Relaxed point defects in SrKSiTe3 (Cmcm)

Each is one defect in a periodic cell, named by the atoms that it adds and removes. Nearby atoms may have rearranged, and its site needn't be the most stable one. Unless it was free, the lattice is the bulk crystal's, which may come from another functional.

One interstitial Te atom (K12Si12Sr12Te37, charge -2), loosely relaxed in r2SCAN:
73
Lattice="-13.4234 0 0 -6.7117 11.7866 0 0 0 -17.8654" pbc="T T T"
Sr -15.605 3.944 -17.795
Sr -11.247 3.919 -17.764
Si -13.436 7.823 -16.781
Si -6.707 11.689 -16.767
Si -6.704 3.932 -16.679
Te -11.286 1.02 -16.073
Te -2.116 1.055 -16.082
Te -15.491 9.113 -15.984
Te -11.373 9.093 -15.971
Te -6.703 1.562 -15.852
Te -8.772 5.154 -15.906
Te -4.64 5.16 -15.903
Te -6.721 9.327 -15.883
Te -13.425 5.432 -15.708
K -9.641 2.688 -13.401
K -3.707 2.709 -13.401
Te -13.327 3.181 -13.402
K -15.734 6.536 -13.401
K -11.092 6.473 -13.4
K -17.74 10.406 -13.401
K -9.114 10.419 -13.402
Te -13.425 5.435 -11.09
Te -6.705 1.559 -10.95
Te -8.773 5.155 -10.895
Te -4.644 5.159 -10.897
Te -6.722 9.328 -10.919
Te -15.493 9.118 -10.816
Te -11.375 9.093 -10.83
Te -11.284 1.017 -10.729
Te -2.117 1.056 -10.717
Si -6.707 3.929 -10.123
Si -13.44 7.825 -10.021
Si -6.707 11.689 -10.035
Sr -15.607 3.945 -9.005
Sr -11.248 3.917 -9.039
Sr -17.885 7.861 -8.914
Sr -8.977 7.857 -8.918
Sr -15.583 11.768 -8.824
Sr -11.252 11.751 -8.847
Si -6.713 3.966 -7.77
Si -13.428 7.93 -7.688
Si -6.714 11.731 -7.693
Te -8.802 2.788 -6.982
Te -4.631 2.768 -6.985
Te -11.379 6.61 -6.96
Te -13.425 2.359 -6.933
Te -6.718 6.342 -6.913
Te -15.485 6.631 -6.942
Te -18.067 10.541 -6.883
Te -8.787 10.541 -6.887
Te -13.419 10.292 -6.73
K -11.02 1.377 -4.467
K -2.413 1.375 -4.468
K -9.111 5.318 -4.468
K -4.329 5.305 -4.468
K -11.003 9.134 -4.467
K -15.848 9.151 -4.467
Te -13.419 10.292 -2.204
Te -18.066 10.54 -2.053
Te -8.783 10.538 -2.052
Te -13.423 2.359 -2.002
Te -8.802 2.787 -1.954
Te -4.626 2.768 -1.95
Te -6.716 6.339 -2.024
Te -15.484 6.628 -1.997
Te -11.378 6.61 -1.977
Si -6.711 3.963 -1.167
Si -13.429 7.928 -1.249
Si -6.712 11.731 -1.243
Sr -15.583 11.767 -0.11
Sr -11.251 11.751 -0.089
Sr -17.883 7.859 -0.023
Sr -8.976 7.856 -0.019

One interstitial Te atom (K12Si12Sr12Te37, charge -4), loosely relaxed in r2SCAN:
73
Lattice="-13.4234 0 0 -6.7117 11.7866 0 0 0 -17.8654" pbc="T T T"
Sr -2.357 4.091 -17.744
Sr -11.371 11.538 -17.454
Sr -15.66 11.447 -17.415
Si -6.85 4.035 -16.777
Si -0.088 0.017 -16.709
Si -13.479 8.133 -16.377
Te -16.201 8.314 -16.163
Te -4.883 5.374 -16.054
Te -10.804 8.583 -16.096
Te -8.897 5.256 -16.037
Te -6.751 9.393 -16.04
Te -11.471 1.243 -15.879
Te -2.13 1.262 -15.886
Te -6.786 1.727 -15.859
Te -13.425 5.562 -15.806
Te -13.614 10.308 -14.943
K -4.368 2.697 -13.477
K -17.625 10.269 -13.545
K -9.161 10.343 -13.488
K -9.208 2.598 -13.408
K -15.482 6.589 -13.172
K -11.207 6.56 -13.248
Te -6.697 1.482 -10.98
Te -11.334 1.111 -10.866
Te -2.045 1.14 -10.903
Te -13.294 4.931 -10.907
Te -8.748 5.063 -10.863
Te -4.631 5.094 -10.884
Te -6.719 9.348 -10.935
Te -11.048 9.11 -10.84
Te -15.788 9.171 -10.819
Si -13.396 7.753 -10.72
Si -6.681 3.847 -10.11
Si -6.702 11.718 -10.095
Sr -15.582 3.874 -8.985
Sr -15.644 11.698 -8.951
Sr -11.157 11.689 -8.987
Sr -11.154 3.813 -8.892
Sr -8.911 7.79 -8.915
Sr -4.499 7.823 -8.924
Si -13.41 7.752 -8.248
Si -6.681 3.839 -7.752
Si -6.721 11.72 -7.725
Te -15.435 6.613 -7.113
Te -11.397 6.599 -7.086
Te -13.398 10.089 -7.123
Te -4.596 2.635 -7.005
Te -13.451 2.312 -6.868
Te -8.713 2.58 -6.927
Te -6.702 6.208 -6.89
Te -18.077 10.537 -6.895
Te -8.775 10.508 -6.906
K -9.361 5.124 -4.553
K -15.654 9.178 -4.556
K -11.127 1.346 -4.45
K -2.476 1.298 -4.45
K -4.168 5.127 -4.519
K -11.217 9.138 -4.502
Te -6.822 6.038 -2.415
Te -13.564 2.487 -2.008
Te -15.452 6.669 -1.998
Te -11.499 6.69 -1.955
Te -18.125 10.737 -1.966
Te -8.894 2.481 -1.885
Te -4.68 2.567 -1.853
Te -13.501 10.306 -1.917
Te -8.911 10.686 -1.944
Si -0.107 0.09 -1.193
Si -6.82 3.77 -1.245
Si -13.49 7.966 -0.932
Sr -4.769 7.778 -0.508
Sr -8.799 7.762 -0.373
Sr -11.274 3.96 -0.001

One interstitial Te atom (K12Si12Sr12Te37, charge +1, atomic moments summing to 0.6 μB), loosely relaxed in r2SCAN:
73
Lattice="-13.4234 0 0 -6.7117 11.7866 0 0 0 -17.8654" pbc="T T T"
Sr -15.509 11.774 -17.775
Si -13.229 7.714 -16.765
Si -6.588 3.888 -16.715
Si -20.023 11.768 -16.676
Te -13.23 5.334 -15.964
Te -11.251 1.183 -15.872
Te -1.969 1.171 -15.924
Te -8.684 5.087 -15.918
Te -4.543 5.131 -15.922
Te -15.37 8.807 -15.874
Te -11.263 9.033 -15.936
Te -6.599 9.363 -15.86
Te -6.528 1.53 -15.817
K -8.997 2.537 -13.409
K -3.981 2.756 -13.392
K -11.204 6.544 -13.401
K -6.508 6.674 -13.431
Te -14.888 7.185 -13.441
K -17.593 10.391 -13.381
K -9.082 10.521 -13.399
Te -6.626 1.606 -10.951
Te -8.721 5.205 -10.963
Te -13.618 5.604 -10.995
Te -6.662 9.41 -10.954
Te -11.27 1.193 -10.933
Te -1.992 1.247 -10.88
Te -4.593 5.194 -10.902
Te -11.283 9.058 -10.892
Te -15.403 9.285 -10.782
Si -13.349 0.025 -10.132
Si -6.653 3.978 -10.111
Si -13.388 7.965 -10.068
Sr -11.222 3.974 -9.081
Sr -4.433 0.004 -8.953
Sr -2.264 3.932 -8.876
Sr -17.825 7.914 -8.929
Sr -8.88 7.882 -8.898
Sr -8.854 0.147 -8.839
Si -13.352 0.023 -7.781
Si -6.703 4.001 -7.764
Si -13.377 7.885 -7.727
Te -13.353 2.421 -6.987
Te -4.695 2.698 -6.964
Te -8.837 2.888 -7.022
Te -11.328 6.609 -7.017
Te -15.447 6.674 -6.963
Te -18.005 10.607 -6.974
Te -8.714 10.621 -6.988
Te -6.632 6.375 -6.922
Te -13.344 10.265 -6.891
K -10.987 1.354 -4.484
K -2.288 1.366 -4.485
K -9.043 5.283 -4.475
K -4.278 5.257 -4.487
K -15.758 9.213 -4.462
K -10.963 9.196 -4.478
Te -13.331 2.334 -2.008
Te -8.638 2.599 -1.984
Te -4.525 2.7 -1.975
Te -6.671 6.249 -2.033
Te -15.403 6.59 -1.994
Te -11.251 6.607 -2.008
Te -13.363 10.195 -1.977
Te -8.634 10.526 -1.985
Te -17.907 10.577 -1.895
Si -6.615 3.868 -1.197
Si -13.331 7.791 -1.234
Si -20.016 11.747 -1.162
Sr -11.045 3.841 -0.085
Sr -4.438 7.78 -0.078
Sr -15.542 3.893 -0.017
Sr -8.856 7.83 -0.025
Sr -11.075 11.754 -0.047

One interstitial Te atom (K12Si12Sr12Te37, charge -1, atomic moments summing to 0.6 μB), relaxed in r2SCAN:
73
Lattice="-13.4234 0 0 -6.7117 11.7866 0 0 0 -17.8654" pbc="T T T"
Sr -11.18 11.747 -17.856
Sr -11.205 3.866 -17.755
Sr -4.497 7.841 -17.849
Si -6.694 3.917 -16.72
Si -13.443 7.825 -16.72
Si -6.71 11.721 -16.74
Te -11.294 1.028 -15.995
Te -15.479 9.109 -15.956
Te -2.034 1.193 -15.934
Te -6.713 1.531 -15.892
Te -4.609 5.091 -15.924
Te -8.729 5.167 -15.93
Te -11.347 8.988 -15.933
Te -6.809 9.337 -15.91
Te -13.479 5.466 -15.842
K -17.892 10.316 -13.472
K -9.027 2.624 -13.405
K -4.267 2.559 -13.364
K -15.832 6.632 -13.402
K -9.191 10.441 -13.388
K -11.094 6.386 -13.343
Te -12.342 3.161 -12.615
Te -8.628 5.295 -10.959
Te -6.74 1.588 -10.864
Te -4.54 5.113 -10.881
Te -13.629 5.705 -10.932
Te -11.401 9.104 -10.85
Te -6.912 9.271 -10.943
Te -15.556 9.383 -10.858
Te -11.239 0.72 -10.804
Te -2.06 1.176 -10.797
Si -6.664 4 -10.109
Si -13.568 8.059 -10.062
Si -6.769 11.621 -10.065
Sr -11.301 3.866 -9.509
Sr -4.514 7.928 -9.029
Sr -4.493 0.003 -8.911
Sr -15.623 3.951 -8.862
Sr -9.057 7.82 -8.842
Sr -8.877 0.057 -8.67
Si -6.738 4.018 -7.765
Si -13.482 7.921 -7.724
Si -6.721 11.72 -7.724
Te -8.934 2.966 -7.102
Te -11.517 6.476 -7.071
Te -13.307 2.361 -7.041
Te -15.598 6.748 -6.979
Te -4.726 2.718 -6.948
Te -6.676 6.395 -6.92
Te -18.11 10.494 -6.886
Te -8.821 10.582 -6.903
Te -13.345 10.275 -6.771
K -11.013 1.367 -4.511
K -2.331 1.394 -4.523
K -9.1 5.336 -4.504
K -4.328 5.286 -4.496
K -11.015 9.048 -4.497
K -15.807 9.205 -4.458
Te -13.379 2.353 -2.015
Te -4.659 2.668 -1.994
Te -8.804 2.766 -1.978
Te -6.68 6.304 -2.041
Te -11.409 6.517 -1.973
Te -15.527 6.643 -1.985
Te -13.361 10.186 -2.05
Te -18.084 10.514 -2.015
Te -8.803 10.577 -2.024
Si -6.7 3.921 -1.205
Si -13.434 7.809 -1.201
Si -6.715 11.741 -1.221
Sr -8.974 7.818 -0.095
Sr -15.612 11.762 -0.117
Sr -15.641 3.902 -0.046

K in place of one Sr atom (K13Si12Sr11Te36, charge -1), relaxed in r2SCAN:
72
Lattice="-13.4234 0 0 -6.7117 11.7866 0 0 0 -17.8654" pbc="T T T"
K -8.971 0.006 -17.862
Sr -15.656 3.929 -17.844
Si -0.042 0.02 -16.688
Si -6.679 3.962 -16.683
Si -13.419 7.811 -16.691
Te -2.172 1.165 -15.947
Te -8.768 5.161 -15.911
Te -4.638 5.233 -15.912
Te -13.354 5.417 -15.877
Te -11.356 9.048 -15.913
Te -6.72 9.413 -15.868
Te -11.494 1.271 -15.8
Te -6.645 1.622 -15.794
Te -15.457 8.98 -15.834
K -9.075 2.571 -13.464
K -17.732 10.427 -13.471
K -4.278 2.635 -13.433
K -15.754 6.465 -13.428
K -11.017 6.495 -13.444
K -9.106 10.447 -13.446
Te -6.704 9.414 -10.954
Te -11.348 1.208 -10.898
Te -2.064 1.213 -10.893
Te -6.691 1.55 -10.949
Te -8.775 5.133 -10.897
Te -4.641 5.147 -10.889
Te -13.403 5.473 -10.932
Te -15.488 9.066 -10.896
Te -11.355 9.068 -10.902
Si -13.416 0.005 -10.11
Si -6.705 3.927 -10.109
Si -13.42 7.859 -10.109
Sr -8.927 0.007 -8.936
Sr -15.645 3.933 -8.927
Sr -11.191 3.911 -8.93
Sr -8.932 7.861 -8.944
Sr -4.481 7.865 -8.935
Sr -11.192 11.781 -8.933
Si -6.709 3.925 -7.759
Si -13.418 7.856 -7.759
Si -20.127 11.781 -7.758
Te -8.775 2.722 -6.969
Te -4.64 2.718 -6.971
Te -15.485 6.65 -6.97
Te -11.35 6.637 -6.983
Te -18.056 10.579 -6.973
Te -8.773 10.574 -6.97
Te -13.426 2.372 -6.916
Te -6.702 6.311 -6.935
Te -13.416 10.234 -6.924
K -2.408 1.347 -4.423
K -11.032 1.357 -4.394
K -9.058 5.332 -4.439
K -4.323 5.281 -4.428
K -11.012 9.145 -4.439
K -15.816 9.217 -4.409
Te -13.379 10.166 -2.081
Te -18.201 10.516 -2.06
Te -13.445 2.379 -2
Te -4.645 2.733 -1.955
Te -8.745 2.812 -2.036
Te -6.649 6.374 -1.992
Te -15.478 6.625 -1.963
Te -11.347 6.556 -1.948
Te -8.88 10.618 -1.935
Si -6.707 3.976 -1.181
Si -13.394 7.826 -1.188
Si -6.756 11.768 -1.185
Sr -11.146 3.847 -0.004
Sr -17.854 7.935 -0.002
Sr -8.939 7.866 -0.024
Sr -11.329 11.779 -0.007

K in place of one Si atom (K13Si11Sr12Te36, charge +1), loosely relaxed in r2SCAN:
72
Lattice="-13.4234 0 0 -6.7117 11.7866 0 0 0 -17.8654" pbc="T T T"
Sr -11.011 3.742 -17.703
Sr -2.41 3.735 -17.705
Si -13.429 7.62 -16.774
Si -6.706 4.024 -16.715
Te -6.706 10.06 -16.581
Te -15.466 8.903 -16.056
Te -11.393 8.899 -16.056
Te -8.685 5.317 -15.89
Te -4.722 5.305 -15.877
Te -6.696 1.552 -15.802
Te -13.425 5.253 -15.817
Te -9.971 1.315 -15.703
Te -3.475 1.28 -15.722
K -13.385 2.184 -13.871
K -17.425 10.473 -13.525
K -9.384 10.455 -13.527
K -15.791 6.548 -13.402
K -11.045 6.535 -13.408
K -8.762 2.968 -13.156
K -4.592 2.931 -13.133
Te -11.352 1.246 -10.995
Te -2.07 1.237 -10.995
Te -13.42 5.45 -10.975
Te -6.701 9.46 -11.039
Te -15.496 9.065 -10.895
Te -11.353 9.061 -10.91
Te -6.708 1.62 -10.827
Te -8.758 5.293 -10.769
Te -4.676 5.292 -10.786
Si -13.42 0.029 -10.166
Si -13.423 7.848 -10.141
Si -6.714 4.021 -10.01
Sr -8.938 0.016 -8.94
Sr -4.491 0.002 -8.944
Sr -11.179 3.937 -8.938
Sr -2.252 3.941 -8.949
Sr -17.931 7.947 -8.874
Sr -8.913 7.961 -8.882
Si -13.427 0.066 -7.805
Si -13.426 7.833 -7.792
Si -6.716 3.959 -7.674
Te -13.432 2.438 -6.956
Te -8.784 2.707 -6.955
Te -4.645 2.702 -6.969
Te -15.488 6.615 -7.013
Te -11.354 6.625 -7.02
Te -13.432 10.216 -6.968
Te -18.074 10.673 -6.987
Te -8.779 10.676 -6.984
Te -6.719 6.351 -6.859
K -15.844 9.042 -4.567
K -11.041 9.054 -4.562
K -9.106 5.222 -4.503
K -4.337 5.204 -4.505
K -11.173 1.412 -4.378
K -2.259 1.411 -4.372
Te -13.454 9.877 -2.173
Te -18.075 10.369 -2.219
Te -8.767 10.362 -2.23
Te -6.714 6.225 -2.097
Te -8.745 2.631 -2.016
Te -4.677 2.62 -2.018
Te -15.51 6.317 -1.994
Te -11.35 6.327 -1.984
Te -13.426 1.88 -1.254
Si -13.435 7.51 -1.258
Si -6.709 3.87 -1.212
Si -6.714 11.161 -0.993
Sr -11.235 11.496 -0.362
Sr -15.627 11.527 -0.327
Sr -8.922 7.806 -0.146
Sr -4.5 7.798 -0.147

K in place of one Si atom (K13Si11Sr12Te36, charge +3), relaxed in r2SCAN:
72
Lattice="-13.4234 0 0 -6.7117 11.7866 0 0 0 -17.8654" pbc="T T T"
Sr -4.534 7.718 -17.818
Sr -10.849 4.011 -17.689
Si -6.797 3.722 -16.834
Si -13.409 7.787 -16.752
Te -6.689 10.159 -16.515
Te -15.477 9.023 -16.016
Te -11.312 8.964 -15.965
Te -7.298 1.378 -15.858
Te -13.454 5.381 -15.921
Te -10.085 1.302 -15.826
Te -2.925 1.912 -15.842
Te -4.475 4.275 -15.822
Te -8.284 5.439 -15.831
K -13.538 2.765 -13.367
K -9.124 10.345 -13.419
K -17.51 10.493 -13.391
K -15.806 6.589 -13.341
K -11.081 6.587 -13.335
K -8.915 2.925 -13.098
K -4.624 2.304 -12.935
Te -11.378 1.235 -10.962
Te -13.431 5.461 -10.958
Te -6.675 9.401 -11.049
Te -2.082 1.166 -10.937
Te -4.674 5.08 -10.919
Te -15.505 9.081 -10.882
Te -11.374 9.097 -10.925
Te -6.918 1.534 -10.758
Te -8.761 5.306 -10.814
Si -13.429 7.876 -10.135
Si -6.701 11.749 -10.149
Si -6.765 3.965 -10.043
Sr -4.515 7.798 -8.963
Sr -4.572 0.007 -8.921
Sr -2.246 3.906 -8.925
Sr -11.159 3.951 -8.922
Sr -8.943 7.951 -8.894
Sr -15.752 11.741 -8.82
Si -13.425 7.836 -7.783
Si -6.732 11.783 -7.793
Si -6.755 3.958 -7.7
Te -13.394 2.379 -6.975
Te -4.681 2.722 -6.983
Te -15.488 6.61 -7.026
Te -11.367 6.626 -7.003
Te -18.169 10.483 -6.981
Te -8.832 10.655 -7.01
Te -8.804 2.71 -6.93
Te -6.744 6.346 -6.892
Te -13.429 10.214 -6.941
K -2.374 1.386 -4.6
K -4.338 5.283 -4.566
K -15.76 9.123 -4.638
K -10.978 9.123 -4.584
K -11.15 1.242 -4.503
K -9.12 5.25 -4.53
Te -18.317 9.991 -2.306
Te -13.353 10.105 -2.153
Te -8.797 2.647 -2.072
Te -4.638 2.559 -2.059
Te -6.644 6.178 -2.002
Te -11.371 6.471 -1.98
Te -15.542 6.662 -2.011
Te -8.918 10.704 -2.027
Te -12.935 1.846 -1.293
Si -6.695 3.771 -1.318
Si -13.402 7.749 -1.239
Si -6.68 11.167 -0.985
Sr -15.916 11.435 -0.591
Sr -15.378 3.834 -0.437
Sr -8.903 7.951 -0.214
Sr -11.361 11.679 -0.076

K in place of one Si atom (K13Si11Sr12Te36, charge -1), relaxed in r2SCAN:
72
Lattice="-13.4234 0 0 -6.7117 11.7866 0 0 0 -17.8654" pbc="T T T"
Sr -9.058 0.022 -17.79
Sr -4.373 0.017 -17.801
Sr -11.145 3.773 -17.693
Sr -2.266 3.764 -17.677
Si -6.708 3.99 -16.749
Si -13.427 7.783 -16.707
Te -6.695 9.901 -16.663
Te -6.703 1.595 -16.011
Te -15.505 8.991 -15.961
Te -8.711 5.276 -15.925
Te -4.706 5.289 -15.929
Te -11.371 9.013 -15.936
Te -13.417 5.421 -15.806
Te -11.063 1.339 -15.68
Te -2.353 1.311 -15.684
K -17.863 10.418 -13.716
K -9.066 10.432 -13.655
K -13.425 2.545 -13.611
K -8.85 2.614 -13.504
K -4.546 2.642 -13.523
K -15.847 6.512 -13.46
K -10.978 6.495 -13.462
Te -13.413 5.437 -10.96
Te -6.715 9.388 -11.019
Te -11.356 1.164 -10.925
Te -2.078 1.172 -10.912
Te -6.687 1.508 -10.916
Te -8.774 5.096 -10.898
Te -4.646 5.114 -10.909
Te -15.497 9.044 -10.944
Te -11.348 9.042 -10.941
Si -13.423 7.847 -10.157
Si -6.702 3.895 -10.105
Si -6.716 11.75 -10.126
Sr -8.931 7.836 -8.967
Sr -4.497 7.838 -8.97
Sr -15.645 11.757 -8.963
Sr -11.184 3.879 -8.934
Sr -2.239 3.902 -8.944
Sr -11.19 11.745 -8.937
Si -6.709 3.898 -7.758
Si -13.427 7.822 -7.804
Si -6.71 11.738 -7.775
Te -8.771 2.67 -6.975
Te -4.637 2.685 -6.978
Te -15.495 6.622 -7.01
Te -11.359 6.617 -7.012
Te -13.432 10.199 -6.959
Te -8.777 10.542 -6.98
Te -18.054 10.551 -6.996
Te -13.436 2.339 -6.942
Te -6.717 6.286 -6.94
K -9.129 5.235 -4.468
K -4.327 5.244 -4.466
K -15.735 9.107 -4.407
K -11.118 9.117 -4.406
K -11.151 1.358 -4.345
K -2.286 1.362 -4.325
Te -6.734 6.292 -2.143
Te -8.837 10.439 -2.116
Te -17.995 10.451 -2.138
Te -8.779 2.697 -1.992
Te -4.634 2.713 -1.982
Te -15.436 6.443 -1.981
Te -11.391 6.468 -1.962
Te -13.433 10.154 -1.936
Te -13.424 1.938 -1.498
Si -6.715 3.936 -1.238
Si -13.425 7.74 -1.195
Si -6.7 11.216 -0.995
Sr -4.463 7.81 -0.17
Sr -8.963 7.829 -0.124

K in place of one Si atom (K13Si11Sr12Te36, charge -3), loosely relaxed in r2SCAN:
72
Lattice="-13.4234 0 0 -6.7117 11.7866 0 0 0 -17.8654" pbc="T T T"
Sr -11.078 11.773 -17.855
Sr -15.764 11.754 -17.849
Si -6.726 3.932 -16.788
Si -13.416 7.808 -16.683
Te -6.697 9.36 -16.146
Te -6.713 1.535 -16.018
Te -8.785 5.145 -16.02
Te -4.685 5.162 -15.986
Te -2.226 1.276 -15.856
Te -15.484 9.002 -15.914
Te -11.366 9.028 -15.9
Te -11.2 1.238 -15.849
Te -13.416 5.425 -15.819
K -17.883 10.362 -13.76
K -8.924 10.395 -13.77
K -13.416 2.527 -13.69
K -8.964 2.538 -13.655
K -4.464 2.539 -13.648
K -10.91 6.504 -13.553
K -15.906 6.491 -13.55
Te -11.345 1.177 -10.953
Te -2.065 1.177 -10.952
Te -6.704 1.506 -10.993
Te -13.406 5.439 -10.979
Te -11.342 9.028 -10.961
Te -6.694 9.383 -11.004
Te -8.782 5.085 -10.929
Te -4.634 5.083 -10.937
Te -15.496 9.014 -10.948
Si -13.412 7.839 -10.151
Si -6.707 3.881 -10.145
Si -6.704 11.754 -10.143
Sr -8.922 7.834 -8.98
Sr -4.489 7.817 -8.966
Sr -15.636 11.746 -8.978
Sr -11.198 11.741 -8.975
Sr -11.184 3.891 -8.932
Sr -2.223 3.905 -8.948
Si -6.71 3.875 -7.797
Si -13.42 7.836 -7.796
Si -6.709 11.758 -7.795
Te -13.432 2.348 -6.953
Te -8.771 2.661 -6.996
Te -4.635 2.672 -7.011
Te -6.716 6.256 -6.959
Te -15.49 6.64 -6.998
Te -11.339 6.648 -7.012
Te -8.778 10.55 -7.013
Te -18.058 10.555 -7.018
Te -13.423 10.207 -6.948
K -9.203 5.189 -4.393
K -4.242 5.205 -4.395
K -11.292 1.266 -4.191
K -2.209 1.279 -4.21
K -10.954 9.231 -4.207
K -15.894 9.259 -4.212
Te -6.728 6.267 -2.159
Te -13.468 2.52 -1.967
Te -8.776 2.642 -2.04
Te -4.671 2.668 -2.03
Te -15.484 6.588 -1.956
Te -11.357 6.573 -1.931
Te -13.418 10.192 -1.935
Te -18.078 10.538 -1.879
Te -8.777 10.556 -1.892
Si -6.731 3.9 -1.278
Si -13.419 7.785 -1.177
Si -6.711 11.588 -0.233
Sr -8.892 7.899 -0.081
Sr -4.534 7.873 -0.089
Sr -11.254 3.739 -0.018
Sr -2.211 3.792 -0.004

K in place of one Si atom (K13Si11Sr12Te36, charge +2, atomic moments summing to 0.6 μB), relaxed in r2SCAN:
72
Lattice="-13.4234 0 0 -6.7117 11.7866 0 0 0 -17.8654" pbc="T T T"
Sr -4.51 7.616 -17.816
Sr -10.913 3.965 -17.707
Si -6.776 3.932 -16.792
Si -13.411 7.741 -16.745
Te -6.634 10.084 -16.535
Te -11.335 8.939 -15.961
Te -15.471 8.996 -16.022
Te -4.511 4.63 -15.919
Te -13.454 5.347 -15.882
Te -8.508 5.456 -15.851
Te -9.992 1.324 -15.791
Te -7.204 1.534 -15.849
Te -2.661 1.518 -15.753
K -13.57 2.689 -13.451
K -9.134 10.456 -13.528
K -15.869 6.549 -13.396
K -11.066 6.579 -13.361
K -17.497 10.5 -13.439
K -4.636 2.449 -13.131
K -8.908 2.983 -13.099
Te -6.71 9.434 -11.062
Te -11.392 1.247 -10.971
Te -13.439 5.462 -10.97
Te -2.111 1.203 -10.926
Te -4.671 5.101 -10.901
Te -15.506 9.072 -10.908
Te -11.363 9.094 -10.934
Te -6.865 1.556 -10.809
Te -8.762 5.316 -10.786
Si -13.424 7.877 -10.152
Si -6.731 11.78 -10.155
Si -6.756 3.971 -10.042
Sr -4.529 7.824 -8.98
Sr -4.567 0.013 -8.94
Sr -2.249 3.919 -8.92
Sr -11.175 3.959 -8.924
Sr -8.942 7.966 -8.888
Sr -15.738 11.756 -8.875
Si -0.021 0.013 -7.797
Si -13.434 7.846 -7.801
Si -6.75 3.947 -7.702
Te -13.399 2.39 -6.96
Te -8.81 2.701 -6.951
Te -4.676 2.713 -6.976
Te -15.506 6.634 -7.041
Te -11.374 6.645 -7.008
Te -13.441 10.225 -6.963
Te -18.153 10.508 -7.005
Te -8.833 10.674 -7.003
Te -6.738 6.337 -6.9
K -15.717 9.087 -4.578
K -11.158 1.214 -4.457
K -2.363 1.402 -4.523
K -9.123 5.229 -4.523
K -4.342 5.265 -4.535
K -10.997 9.119 -4.549
Te -18.257 9.985 -2.296
Te -6.687 6.207 -2.056
Te -13.341 10.063 -2.095
Te -8.806 2.639 -2.046
Te -4.691 2.56 -2.015
Te -15.497 6.526 -1.996
Te -11.351 6.45 -1.989
Te -8.904 10.654 -2.029
Te -12.996 1.816 -1.309
Si -6.734 3.82 -1.279
Si -13.4 7.686 -1.229
Si -6.66 11.124 -0.989
Sr -15.883 11.424 -0.539
Sr -15.49 3.716 -0.235
Sr -8.914 7.931 -0.197
Sr -11.313 11.685 -0.011

K in place of one Si atom (K13Si11Sr12Te36, charge -2, atomic moments summing to 0.5 μB), relaxed in r2SCAN:
72
Lattice="-13.4234 0 0 -6.7117 11.7866 0 0 0 -17.8654" pbc="T T T"
Sr -4.367 0.005 -17.826
Sr -11.195 3.771 -17.776
Sr -2.241 3.792 -17.759
Sr -15.765 11.785 -17.83
Si -6.722 3.967 -16.758
Si -13.418 7.805 -16.698
Te -6.695 9.584 -16.395
Te -6.716 1.567 -16.019
Te -8.752 5.214 -15.954
Te -4.702 5.227 -15.941
Te -15.493 8.999 -15.944
Te -11.365 9.024 -15.918
Te -11.134 1.288 -15.787
Te -2.322 1.314 -15.757
Te -13.415 5.435 -15.812
K -17.885 10.38 -13.761
K -8.921 10.391 -13.763
K -13.421 2.53 -13.663
K -8.935 2.555 -13.585
K -4.527 2.578 -13.57
K -15.875 6.5 -13.499
K -10.952 6.507 -13.498
Te -6.713 1.499 -10.963
Te -13.414 5.432 -10.967
Te -11.347 9.034 -10.955
Te -6.7 9.386 -11.003
Te -11.351 1.177 -10.942
Te -2.063 1.173 -10.935
Te -8.78 5.087 -10.917
Te -4.644 5.095 -10.92
Te -15.493 9.027 -10.942
Si -13.415 7.838 -10.152
Si -6.71 3.88 -10.13
Si -6.705 11.755 -10.13
Sr -8.927 7.837 -8.977
Sr -4.489 7.825 -8.965
Sr -15.647 11.747 -8.965
Sr -11.196 11.742 -8.967
Sr -11.183 3.887 -8.933
Sr -2.233 3.898 -8.944
Si -6.715 3.879 -7.782
Si -13.42 7.83 -7.797
Si -6.711 11.751 -7.78
Te -8.775 2.662 -6.982
Te -4.643 2.67 -6.998
Te -6.719 6.266 -6.958
Te -15.488 6.629 -6.998
Te -11.346 6.635 -7.007
Te -18.062 10.551 -7
Te -8.782 10.55 -6.997
Te -13.428 2.349 -6.942
Te -13.421 10.202 -6.945
K -9.144 5.226 -4.442
K -4.308 5.23 -4.436
K -11.213 1.32 -4.259
K -2.246 1.325 -4.261
K -15.802 9.174 -4.32
K -11.019 9.176 -4.311
Te -6.733 6.291 -2.145
Te -8.78 2.693 -2.012
Te -4.652 2.704 -1.996
Te -15.457 6.513 -1.972
Te -11.374 6.515 -1.956
Te -18.046 10.496 -2.001
Te -8.791 10.503 -1.987
Te -13.418 10.172 -1.938
Te -13.445 2.208 -1.73
Si -6.722 3.932 -1.248
Si -13.418 7.762 -1.189
Si -6.699 11.429 -0.657
Sr -4.496 7.831 -0.121
Sr -8.934 7.853 -0.096
